Relaxed structures: Nb2CSb

In Nb2CSb, every Nb atom was replaced by Ti, Mn or Ta. Each began in the structure of Nb2CSb, and the atoms and the lattice relaxed within its symmetry.

Nb2CSb (P63/mmc), relaxed in LDA (VASP):
{"group": "P6_3/mmc", "cell": {"a": 3.318, "c": 12.969}, "sites": [["C", "2a", 0, 0, 0], ["Nb", "4f", "1/3", "2/3", 0.5857], ["Sb", "2c", "1/3", "2/3", 0.25]]}

Nb2CSb (P63/mmc), relaxed in mBEEF (VASP):
{"group": "P6_3/mmc", "cell": {"a": 3.33, "c": 12.91}, "sites": [["C", "2a", 0, 0, 0], ["Nb", "4f", "1/3", "2/3", 0.5852], ["Sb", "2c", "1/3", "2/3", 0.25]]}

Nb2CSb (P63/mmc), relaxed in optB88-vdW (CP2K):
{"group": "P6_3/mmc", "cell": {"a": 3.408, "c": 12.993}, "sites": [["C", "2a", 0, 0, 0], ["Nb", "4f", "1/3", "2/3", 0.583], ["Sb", "2c", "1/3", "2/3", 0.25]]}

Ti2CSb (P63/mmc), relaxed in LDA (VASP):
{"group": "P6_3/mmc", "cell": {"a": 3.191, "c": 12.949}, "sites": [["C", "2a", 0, 0, 0], ["Sb", "2c", "1/3", "2/3", 0.25], ["Ti", "4f", "1/3", "2/3", 0.5829]]}

Ti2CSb (P63/mmc), relaxed in mBEEF (VASP):
{"group": "P6_3/mmc", "cell": {"a": 3.211, "c": 13.085}, "sites": [["C", "2a", 0, 0, 0], ["Sb", "2c", "1/3", "2/3", 0.25], ["Ti", "4f", "1/3", "2/3", 0.5833]]}

Mn2CSb (P63/mmc), spin-polarized, relaxed in r2SCAN (our DFT code):
{"group": "P6_3/mmc", "cell": {"a": 3.145, "c": 12.838}, "sites": [["C", "2a", 0, 0, 0], ["Mn", "4f", "1/3", "2/3", 0.5714], ["Sb", "2c", "1/3", "2/3", 0.25]]}

Mn2CSb (P63/mmc), spin-polarized, relaxed in mBEEF (VASP):
{"group": "P6_3/mmc", "cell": {"a": 3.11, "c": 12.67}, "sites": [["C", "2a", 0, 0, 0], ["Mn", "4f", "1/3", "2/3", 0.5732], ["Sb", "2c", "1/3", "2/3", 0.25]]}

Mn2CSb (P63/mmc), spin-polarized, relaxed in HSE06 (our DFT code) (doubtful):
{"group": "P6_3/mmc", "cell": {"a": 3.239, "c": 14.017}, "sites": [["C", "2a", 0, 0, 0], ["Mn", "4f", "1/3", "2/3", 0.5786], ["Sb", "2c", "1/3", "2/3", 0.25]]}

Ta2CSb (P63/mmc), relaxed in PBEsol (our DFT code):
{"group": "P6_3/mmc", "cell": {"a": 3.334, "c": 12.833}, "sites": [["C", "2a", 0, 0, 0], ["Sb", "2c", "1/3", "2/3", 0.25], ["Ta", "4f", "1/3", "2/3", 0.5847]]}

Ta2CSb (P63/mmc), relaxed in LDA (VASP):
{"group": "P6_3/mmc", "cell": {"a": 3.324, "c": 12.762}, "sites": [["C", "2a", 0, 0, 0], ["Sb", "2c", "1/3", "2/3", 0.25], ["Ta", "4f", "1/3", "2/3", 0.5848]]}

Ta2CSb (P63/mmc), relaxed in mBEEF (VASP):
{"group": "P6_3/mmc", "cell": {"a": 3.333, "c": 12.724}, "sites": [["C", "2a", 0, 0, 0], ["Sb", "2c", "1/3", "2/3", 0.25], ["Ta", "4f", "1/3", "2/3", 0.5842]]}

Ta2CSb (P63/mmc), relaxed in HSE06 (our DFT code):
{"group": "P6_3/mmc", "cell": {"a": 3.368, "c": 12.72}, "sites": [["C", "2a", 0, 0, 0], ["Sb", "2c", "1/3", "2/3", 0.25], ["Ta", "4f", "1/3", "2/3", 0.584]]}

Ta2CSb (P63/mmc), relaxed in optB88-vdW (CP2K):
{"group": "P6_3/mmc", "cell": {"a": 3.407, "c": 12.849}, "sites": [["C", "2a", 0, 0, 0], ["Sb", "2c", "1/3", "2/3", 0.25], ["Ta", "4f", "1/3", "2/3", 0.5825]]}

Mn2CSb (P63/mmc), held on the lattice of Nb2CSb, spin-polarized, relaxed in r2SCAN (our DFT code):
{"group": "P6_3/mmc", "cell": {"a": 3.382, "c": 12.884}, "sites": [["C", "2a", 0, 0, 0], ["Mn", "4f", "1/3", "2/3", 0.5768], ["Sb", "2c", "1/3", "2/3", 0.25]]}

Mn2CSb (P63/mmc), held on the lattice of Nb2CSb, spin-polarized, relaxed in PBEsol (our DFT code):
{"group": "P6_3/mmc", "cell": {"a": 3.318, "c": 13.023}, "sites": [["C", "2a", 0, 0, 0], ["Mn", "4f", "1/3", "2/3", 0.5636], ["Sb", "2c", "1/3", "2/3", 0.25]]}

Mn2CSb (P63/mmc), held on the lattice of Nb2CSb, spin-polarized, relaxed in LDA (VASP):
{"group": "P6_3/mmc", "cell": {"a": 3.319, "c": 12.968}, "sites": [["C", "2a", 0, 0, 0], ["Mn", "4f", "1/3", "2/3", 0.562], ["Sb", "2c", "1/3", "2/3", 0.25]]}

Mn2CSb (P63/mmc), held on the lattice of Nb2CSb, spin-polarized, relaxed in mBEEF (VASP):
{"group": "P6_3/mmc", "cell": {"a": 3.33, "c": 12.91}, "sites": [["C", "2a", 0, 0, 0], ["Mn", "4f", "1/3", "2/3", 0.5752], ["Sb", "2c", "1/3", "2/3", 0.25]]}

Mn2CSb (P63/mmc), held on the lattice of Nb2CSb, spin-polarized, relaxed in HSE06 (our DFT code):
{"group": "P6_3/mmc", "cell": {"a": 3.363, "c": 12.791}, "sites": [["C", "2a", 0, 0, 0], ["Mn", "4f", "1/3", "2/3", 0.5815], ["Sb", "2c", "1/3", "2/3", 0.25]]}
